Relaxed structures: R-3m KLuS2(10-14) on P3221 SiO2(10-10)

3 cells of KLuS2(10-14) on 4 of SiO2(10-10), with [12-3-1] along [1-210]; the film is strained by +3.9% and +0.2% in the plane and −0.7% along its normal. The learned potential PET-MAD placed the film on the substrate, for up to three pairs of terminations. DFT then relaxed up to 6 Å on each side of the interface, with the rest of the substrate held and the rest of the film rigid, and the same atoms of each slab alone.

The interface (21 K, 21 Lu, 120 O, 42 S and 60 Si atoms), relaxed in r2SCAN+rVV10:
264
Lattice="-9.748 0 0 -4.874 -10.7655 0 0 0 53.76" pbc="T T F"
O -10.149 -6.26 6.598
O -5.275 -6.26 6.598
O -5.275 -0.878 6.598
O -0.401 -0.878 6.598
Si -9.779 -7.012 7.85
Si -4.905 -7.012 7.85
Si -9.779 -1.629 7.85
Si -4.905 -1.629 7.85
O -10.487 -8.347 8.392
O -5.613 -8.347 8.392
O -10.487 -2.964 8.392
O -5.613 -2.964 8.392
O -8.673 -6.57 8.946
O -3.799 -6.57 8.946
O -8.673 -1.187 8.946
O -3.799 -1.187 8.946
O -12.494 -9.588 9.536
O -7.62 -9.588 9.536
O -7.62 -4.205 9.536
O -2.746 -4.205 9.536
Si -11.027 -8.972 9.781
Si -6.153 -8.972 9.781
Si -11.027 -3.589 9.781
Si -6.153 -3.589 9.781
Si -8.588 -5.385 10.057
Si -3.714 -5.385 10.057
Si -8.588 -0.003 10.057
Si -3.714 -0.003 10.057
O -10.067 -10.167 10.288
O -5.193 -10.167 10.288
O -10.067 -4.784 10.288
O -5.193 -4.784 10.288
O -11.06 -7.793 10.884
O -6.186 -7.793 10.884
O -6.186 -2.411 10.884
O -1.312 -2.411 10.884
O -8.052 -6.005 11.441
O -3.178 -6.005 11.441
O -8.052 -0.623 11.441
O -3.178 -0.623 11.441
Si -12.003 -7.187 12.044
Si -7.129 -7.187 12.044
Si -7.129 -1.804 12.044
Si -2.255 -1.804 12.044
O -12.946 -8.37 12.608
O -8.072 -8.37 12.608
O -8.072 -2.987 12.608
O -3.198 -2.987 12.608
O -11.078 -6.573 13.209
O -6.204 -6.573 13.209
O -6.204 -1.19 13.209
O -1.33 -1.19 13.209
O -10.093 -9.575 13.777
O -5.219 -9.575 13.777
O -10.093 -4.193 13.777
O -5.219 -4.193 13.777
Si -13.49 -8.971 14.003
Si -8.616 -8.971 14.003
Si -8.616 -3.588 14.003
Si -3.742 -3.588 14.003
Si -11.053 -5.383 14.303
Si -6.179 -5.383 14.303
Si -6.179 0 14.303
Si -1.305 0 14.303
O -12.53 -10.161 14.529
O -7.656 -10.161 14.529
O -7.656 -4.779 14.529
O -2.782 -4.779 14.529
O -8.641 -7.781 15.097
O -3.767 -7.781 15.097
O -8.641 -2.398 15.097
O -3.767 -2.398 15.097
O -10.51 -5.987 15.695
O -5.636 -5.987 15.695
O -5.636 -0.604 15.695
O -0.762 -0.604 15.695
Si -9.575 -7.177 16.264
Si -4.701 -7.177 16.264
Si -9.575 -1.794 16.264
Si -4.701 -1.794 16.264
O -10.51 -8.367 16.832
O -5.636 -8.367 16.832
O -10.51 -2.984 16.832
O -5.636 -2.984 16.832
O -8.641 -6.573 17.43
O -3.767 -6.573 17.43
O -8.641 -1.19 17.43
O -3.767 -1.19 17.43
O -12.53 -9.575 17.998
O -7.656 -9.575 17.998
O -7.656 -4.193 17.998
O -2.782 -4.193 17.998
Si -11.053 -8.971 18.224
Si -6.179 -8.971 18.224
Si -11.053 -3.588 18.224
Si -6.179 -3.588 18.224
Si -8.616 -5.383 18.524
Si -3.742 -5.383 18.524
Si -8.616 0 18.524
Si -3.742 0 18.524
O -10.093 -10.161 18.75
O -5.219 -10.161 18.75
O -10.093 -4.779 18.75
O -5.219 -4.779 18.75
O -11.078 -7.781 19.318
O -6.204 -7.781 19.318
O -6.204 -2.398 19.318
O -1.33 -2.398 19.318
O -8.073 -5.987 19.916
O -3.199 -5.987 19.916
O -8.073 -0.604 19.916
O -3.199 -0.604 19.916
Si -12.012 -7.177 20.485
Si -7.138 -7.177 20.485
Si -7.138 -1.794 20.485
Si -2.264 -1.794 20.485
O -12.947 -8.367 21.053
O -8.073 -8.367 21.053
O -8.073 -2.984 21.053
O -3.199 -2.984 21.053
O -11.078 -6.573 21.651
O -6.204 -6.573 21.651
O -6.204 -1.19 21.651
O -1.33 -1.19 21.651
O -10.093 -9.575 22.219
O -5.219 -9.575 22.219
O -10.093 -4.193 22.219
O -5.219 -4.193 22.219
Si -13.49 -8.971 22.445
Si -8.616 -8.971 22.445
Si -8.616 -3.588 22.445
Si -3.742 -3.588 22.445
Si -11.047 -5.373 22.741
Si -6.205 -5.368 22.717
Si -6.169 -0.028 22.763
Si -1.282 -0.017 22.75
O -7.691 -4.806 22.942
O -12.499 -10.13 22.993
O -7.63 -10.146 22.994
O -2.782 -4.784 22.958
O -8.493 -2.359 23.499
O -3.693 -2.325 23.509
O -3.997 -7.912 23.605
O -8.638 -7.812 23.592
O -5.739 -5.967 24.115
O -10.406 -5.898 24.12
O -5.698 -0.753 24.134
O -0.699 -0.704 24.093
Si -9.513 -7.084 24.734
Si -4.747 -7.054 24.729
Si -9.401 -1.78 24.703
Si -4.576 -1.759 24.765
O -10.591 -8.144 25.318
O -3.454 -6.302 25.297
O -10.114 -3.114 25.288
O -4.992 -3.152 25.468
O -5.643 -7.77 25.875
O -8.575 -6.493 25.925
O -8.524 -1.117 25.911
O -3.928 -0.774 25.919
O -12.748 -9.396 26.349
O -6.848 -4.558 26.434
O -5.526 -10.244 26.475
O -7.892 -9.144 26.626
Si -11.41 -8.553 26.639
O -11.769 -4.563 26.601
Si -3.026 -5.775 26.726
Si -10.527 -3.576 26.774
Si -13.744 -10.597 26.853
Si -6.28 -8.879 26.878
Si -5.425 -3.844 26.886
Si -8.886 -10.374 27.034
Si -8.053 -5.415 27.013
O -10.353 -9.645 27.344
O -11.982 -7.133 27.371
O -4.401 -5.152 27.384
O -9.385 -4.571 27.486
O -10.777 -2.326 27.696
O -5.525 -2.803 28.035
O -6.143 -8.536 28.434
S -7.376 -6.075 28.932
S -13.703 -10.589 28.96
S -3.334 -0.305 28.983
K -3.795 -7.434 29.475
K -6.214 -0.888 29.466
Lu -7.863 -8.562 29.633
Lu -0.867 -1.758 29.603
Lu -9.626 -5.138 29.897
S -10.322 -7.746 30.039
K -5.25 -4.085 30.025
S -2.221 -4.132 30.066
S -8.405 -2.953 30.112
S -7.638 -8.783 32.262
K -4.384 -9.613 32.417
S -1.314 -1.5 32.416
Lu -10.317 -7.73 32.617
S -9.421 -5.247 32.587
K -6.253 -5.884 32.685
Lu -2.134 -4.112 32.654
S -11.054 -10.322 32.836
S -3.083 -6.701 32.829
K -7.866 -2.297 32.82
Lu -3.71 -0.528 32.802
S -4.636 -3.027 32.862
S -10.245 -7.713 35.352
S -2.122 -4.125 35.352
S -3.747 -0.536 35.352
Lu -11.141 -10.292 35.53
K -7.079 -8.496 35.53
Lu -12.766 -6.703 35.53
K -8.703 -4.908 35.53
Lu -4.643 -3.115 35.53
K -10.328 -1.319 35.53
S -13.662 -9.282 35.706
S -5.539 -5.693 35.706
S -7.164 -2.105 35.706
S -11.146 -10.264 38.217
S -3.023 -6.676 38.217
S -4.647 -3.087 38.217
Lu -13.667 -9.254 38.395
K -9.604 -7.459 38.394
Lu -5.544 -5.666 38.395
K -11.229 -3.87 38.394
Lu -7.168 -2.077 38.395
K -3.105 -0.282 38.394
S -6.44 -8.244 38.571
S -8.065 -4.656 38.571
S -9.689 -1.067 38.571
S -13.672 -9.227 41.082
S -5.548 -5.638 41.082
S -7.173 -2.05 41.082
K -10.505 -10.01 41.259
Lu -6.444 -8.217 41.259
K -12.13 -6.421 41.259
Lu -8.069 -4.628 41.259
K -4.006 -2.833 41.259
Lu -9.694 -1.04 41.259
S -8.965 -7.207 41.436
S -10.59 -3.618 41.436
S -2.467 -0.03 41.436
S -6.447 -8.226 43.974
S -8.072 -4.637 43.974
S -9.697 -1.049 43.974
K -13.069 -9.006 44.142
Lu -8.944 -7.186 44.14
K -4.946 -5.418 44.142
Lu -10.569 -3.597 44.14
K -6.57 -1.829 44.142
Lu -2.445 -0.009 44.14
S -9.87 -9.761 44.188
S -11.494 -6.172 44.188
S -3.371 -2.584 44.188
Lu -9.998 -9.814 46.753
S -9.075 -7.241 46.815
Lu -11.623 -6.226 46.753
S -10.7 -3.653 46.815
Lu -3.499 -2.637 46.753
S -2.576 -0.064 46.815
K -5.862 -7.982 47.137
K -7.487 -4.394 47.137
K -9.111 -0.805 47.137
S -12.377 -8.722 47.151
S -4.254 -5.134 47.151
S -5.879 -1.545 47.151

The strained slab of R-3m KLuS2(10-14) alone (21 K, 21 Lu and 42 S atoms), relaxed in r2SCAN+rVV10:
84
Lattice="-9.748 0 0 -4.874 -10.7655 0 0 0 30.72" pbc="T T F"
S -12.793 -8.69 6.605
K -6.299 -7.961 6.585
S -4.669 -5.102 6.606
K -7.926 -4.373 6.584
S -6.294 -1.513 6.606
K -9.549 -0.784 6.587
S -9.515 -7.216 6.936
S -11.139 -3.627 6.936
S -3.016 -0.039 6.936
Lu -10.419 -9.78 7.008
Lu -12.043 -6.192 7.008
Lu -3.92 -2.603 7.008
Lu -7.755 -10.745 9.624
S -10.291 -9.726 9.562
K -13.514 -8.975 9.618
Lu -9.379 -7.156 9.624
S -11.916 -6.137 9.561
K -5.386 -5.388 9.619
Lu -11.004 -3.568 9.624
S -3.793 -2.549 9.561
K -7.009 -1.799 9.62
S -6.898 -8.199 9.782
S -8.522 -4.61 9.782
S -10.147 -1.022 9.783
S -7.777 -10.762 12.32
S -9.402 -7.173 12.32
S -11.027 -3.585 12.32
K -10.944 -9.978 12.497
Lu -6.881 -8.183 12.497
K -12.569 -6.39 12.497
Lu -8.506 -4.595 12.497
K -4.445 -2.801 12.497
Lu -10.13 -1.006 12.497
S -4.36 -9.193 12.674
S -5.985 -5.605 12.674
S -7.609 -2.016 12.674
S -6.876 -8.211 15.184
S -8.501 -4.622 15.184
S -10.126 -1.034 15.184
Lu -4.356 -9.22 15.362
K -10.043 -7.427 15.362
Lu -5.98 -5.632 15.362
K -1.92 -3.839 15.362
Lu -7.605 -2.043 15.362
K -3.545 -0.25 15.362
S -11.583 -10.231 15.538
S -3.459 -6.642 15.538
S -5.084 -3.054 15.538
S -4.351 -9.248 18.049
S -5.976 -5.66 18.049
S -7.6 -2.071 18.049
Lu -11.578 -10.258 18.226
K -7.518 -8.465 18.226
Lu -3.455 -6.669 18.226
K -9.142 -4.876 18.226
Lu -5.08 -3.081 18.226
K -1.019 -1.288 18.226
S -10.682 -7.68 18.403
S -2.559 -4.091 18.403
S -4.183 -0.503 18.403
S -11.575 -10.249 20.941
S -3.452 -6.661 20.941
S -5.077 -3.072 20.941
K -4.954 -9.469 21.109
Lu -10.703 -7.7 21.107
K -6.578 -5.88 21.109
Lu -2.58 -4.112 21.107
K -8.203 -2.292 21.109
Lu -4.205 -0.523 21.107
S -8.153 -8.714 21.155
S -9.777 -5.125 21.155
S -1.654 -1.537 21.155
Lu -8.025 -8.66 23.72
Lu -9.649 -5.072 23.72
Lu -1.526 -1.483 23.72
S -10.572 -7.645 23.782
S -2.449 -4.057 23.782
S -4.074 -0.468 23.782
K -12.161 -10.493 24.104
S -5.645 -9.752 24.118
K -4.037 -6.904 24.104
S -7.27 -6.164 24.118
K -5.662 -3.316 24.104
S -8.895 -2.575 24.118

The interface (21 K, 21 Lu, 120 O, 42 S and 60 Si atoms), relaxed in r2SCAN+rVV10:
264
Lattice="-9.748 0 0 -4.874 -10.7655 0 0 0 53.76" pbc="T T F"
O -8.764 -6.82 7.275
O -3.89 -6.82 7.275
O -8.764 -1.437 7.275
O -3.89 -1.437 7.275
O -11.87 -10.005 7.513
O -6.995 -10.005 7.513
O -6.995 -4.622 7.513
O -2.122 -4.622 7.513
Si -8.28 -5.601 8.064
Si -3.406 -5.601 8.064
Si -8.28 -0.218 8.064
Si -3.406 -0.218 8.064
Si -10.784 -9.182 8.282
Si -5.91 -9.182 8.282
Si -10.784 -3.799 8.282
Si -5.91 -3.799 8.282
O -9.342 -9.734 8.371
O -4.468 -9.734 8.371
O -9.342 -4.351 8.371
O -4.468 -4.351 8.371
O -11.064 -7.964 9.226
O -6.19 -7.964 9.226
O -6.19 -2.581 9.226
O -1.316 -2.581 9.226
O -7.778 -5.902 9.629
O -2.904 -5.902 9.629
O -7.778 -0.52 9.629
O -2.904 -0.52 9.629
Si -11.986 -7.179 10.324
Si -7.112 -7.179 10.324
Si -7.112 -1.796 10.324
Si -2.238 -1.796 10.324
O -12.996 -8.296 10.899
O -8.122 -8.296 10.899
O -8.122 -2.913 10.899
O -3.248 -2.913 10.899
O -11.05 -6.605 11.51
O -6.176 -6.605 11.51
O -6.176 -1.223 11.51
O -1.302 -1.223 11.51
O -10.09 -9.585 12.033
O -5.216 -9.585 12.033
O -10.09 -4.202 12.033
O -5.216 -4.202 12.033
Si -13.493 -8.963 12.278
Si -8.619 -8.963 12.278
Si -8.619 -3.581 12.278
Si -3.745 -3.581 12.278
Si -11.053 -5.383 12.579
Si -6.179 -5.383 12.579
Si -6.179 0 12.579
Si -1.305 0 12.579
O -12.53 -10.161 12.805
O -7.656 -10.161 12.805
O -7.656 -4.779 12.805
O -2.782 -4.779 12.805
O -8.641 -7.781 13.373
O -3.767 -7.781 13.373
O -8.641 -2.398 13.373
O -3.767 -2.398 13.373
O -10.51 -5.987 13.971
O -5.636 -5.987 13.971
O -5.636 -0.604 13.971
O -0.762 -0.604 13.971
Si -9.575 -7.177 14.539
Si -4.701 -7.177 14.539
Si -9.575 -1.794 14.539
Si -4.701 -1.794 14.539
O -10.51 -8.367 15.108
O -5.636 -8.367 15.108
O -10.51 -2.984 15.108
O -5.636 -2.984 15.108
O -8.641 -6.573 15.706
O -3.767 -6.573 15.706
O -8.641 -1.19 15.706
O -3.767 -1.19 15.706
O -12.53 -9.575 16.274
O -7.656 -9.575 16.274
O -7.656 -4.193 16.274
O -2.782 -4.193 16.274
Si -11.053 -8.971 16.5
Si -6.179 -8.971 16.5
Si -11.053 -3.588 16.5
Si -6.179 -3.588 16.5
Si -8.616 -5.383 16.8
Si -3.742 -5.383 16.8
Si -8.616 0 16.8
Si -3.742 0 16.8
O -10.093 -10.161 17.026
O -5.219 -10.161 17.026
O -10.093 -4.779 17.026
O -5.219 -4.779 17.026
O -11.078 -7.781 17.594
O -6.204 -7.781 17.594
O -6.204 -2.398 17.594
O -1.33 -2.398 17.594
O -8.073 -5.987 18.192
O -3.199 -5.987 18.192
O -8.073 -0.604 18.192
O -3.199 -0.604 18.192
Si -12.012 -7.177 18.761
Si -7.138 -7.177 18.761
Si -7.138 -1.794 18.761
Si -2.264 -1.794 18.761
O -12.947 -8.367 19.329
O -8.073 -8.367 19.329
O -8.073 -2.984 19.329
O -3.199 -2.984 19.329
O -11.078 -6.573 19.927
O -6.204 -6.573 19.927
O -6.204 -1.19 19.927
O -1.33 -1.19 19.927
O -10.093 -9.575 20.495
O -5.219 -9.575 20.495
O -10.093 -4.193 20.495
O -5.219 -4.193 20.495
Si -13.49 -8.971 20.721
Si -8.616 -8.971 20.721
Si -8.616 -3.588 20.721
Si -3.742 -3.588 20.721
Si -11.053 -5.383 21.021
Si -6.179 -5.383 21.021
Si -6.179 0 21.021
Si -1.305 0 21.021
O -12.53 -10.161 21.247
O -7.656 -10.161 21.247
O -7.656 -4.779 21.247
O -2.782 -4.779 21.247
O -8.641 -7.781 21.815
O -3.767 -7.781 21.815
O -8.641 -2.398 21.815
O -3.767 -2.398 21.815
O -5.614 -5.988 22.402
O -10.476 -5.912 22.41
O -5.602 -0.639 22.417
O -0.755 -0.592 22.413
Si -9.667 -7.202 22.91
Si -9.663 -1.868 22.922
Si -4.663 -7.14 23.026
Si -4.766 -1.915 23
O -10.767 -8.352 23.183
O -10.632 -3.107 23.287
O -5.782 -3.132 23.384
O -5.607 -8.105 23.894
O -3.623 -6.484 24.084
O -12.721 -9.808 24.154
O -8.841 -1.448 24.241
O -8.928 -6.713 24.255
O -3.904 -1.626 24.342
Si -11.316 -9.099 24.485
O -7.693 -4.413 24.647
O -2.863 -4.161 24.639
Si -6.264 -3.693 24.828
Si -11.137 -3.533 24.752
O -7.558 -9.16 24.862
O -10.14 -10.091 24.984
Si -8.746 -0.054 25.051
Si -8.799 -5.418 25.217
Si -3.748 -5.351 25.23
O -5.364 -10.307 25.409
Si -5.958 -8.739 25.384
O -5.263 -4.843 25.41
O -10.188 -4.638 25.418
O -1.653 -2.192 25.625
Si -8.733 -9.803 25.708
O -11.549 -8.044 25.692
O -6.317 -2.413 25.816
Si -3.255 -1.838 25.834
O -4.467 -8.206 26.163
O -7.895 -0.339 26.409
O -3.342 -0.344 26.477
Si -12.811 -7.68 26.619
O -3.107 -6.008 26.634
O -8.442 -6.05 26.671
O -6.693 -8.017 26.832
Si -7.326 -1.802 26.939
O -9.166 -8.774 26.977
O -3.786 -2.796 26.987
Si -8.149 -7.501 27.302
O -8.492 -2.761 27.306
K -0.555 -1.046 27.754
S -12.346 -8.326 28.602
S -6.24 -1.223 28.75
Lu -9.901 -9.63 29.036
Lu -3.899 -2.56 29.033
Lu -12.306 -5.736 29.132
K -8.017 -4.327 29.075
K -5.688 -8.253 29.244
S -4.916 -5.019 29.215
S -8.653 -7.254 29.338
S -11.142 -3.533 29.347
S -2.827 -0.062 29.446
S -10.259 -9.614 31.666
S -11.836 -6.173 31.706
K -7.034 -1.782 31.841
S -3.834 -2.509 31.886
K -13.421 -9.018 31.97
Lu -11.074 -3.532 32
Lu -2.877 -0.025 32.045
Lu -9.301 -7.133 32.086
K -5.385 -5.33 32.109
S -6.84 -8.207 32.241
S -8.545 -4.595 32.199
S -10.136 -1.019 32.192
S -7.768 -10.76 34.701
S -9.393 -7.171 34.701
S -11.017 -3.583 34.701
K -10.935 -9.976 34.879
Lu -6.872 -8.181 34.879
K -12.559 -6.388 34.879
Lu -8.496 -4.593 34.879
K -4.436 -2.799 34.879
Lu -10.121 -1.004 34.879
S -4.351 -9.191 35.055
S -5.975 -5.603 35.055
S -7.6 -2.014 35.055
S -6.867 -8.209 37.566
S -8.492 -4.62 37.566
S -10.116 -1.032 37.566
Lu -4.346 -9.218 37.743
K -10.034 -7.425 37.743
Lu -5.971 -5.63 37.743
K -1.911 -3.837 37.743
Lu -7.596 -2.041 37.743
K -3.535 -0.248 37.743
S -11.573 -10.229 37.92
S -3.45 -6.64 37.92
S -5.075 -3.051 37.92
S -4.341 -9.246 40.43
S -5.966 -5.658 40.43
S -7.591 -2.069 40.43
Lu -11.569 -10.256 40.608
K -7.508 -8.463 40.608
Lu -3.446 -6.667 40.608
K -9.133 -4.874 40.608
Lu -5.07 -3.079 40.608
K -1.01 -1.286 40.608
S -10.672 -7.678 40.784
S -2.549 -4.089 40.784
S -4.174 -0.5 40.784
S -11.566 -10.247 43.322
S -3.442 -6.659 43.322
S -5.067 -3.07 43.322
K -4.944 -9.466 43.491
S -8.143 -8.712 43.537
Lu -10.694 -7.698 43.489
K -6.569 -5.878 43.491
S -9.768 -5.123 43.537
Lu -2.571 -4.11 43.489
K -8.194 -2.289 43.491
S -1.645 -1.535 43.537
Lu -4.195 -0.521 43.489
Lu -8.015 -8.658 46.102
Lu -9.64 -5.07 46.102
Lu -1.517 -1.481 46.102
S -10.563 -7.643 46.163
S -2.44 -4.055 46.163
S -4.064 -0.466 46.163
K -12.151 -10.491 46.485
S -5.636 -9.75 46.5
K -4.028 -6.902 46.485
S -7.261 -6.162 46.5
K -5.652 -3.314 46.485
S -8.885 -2.573 46.5
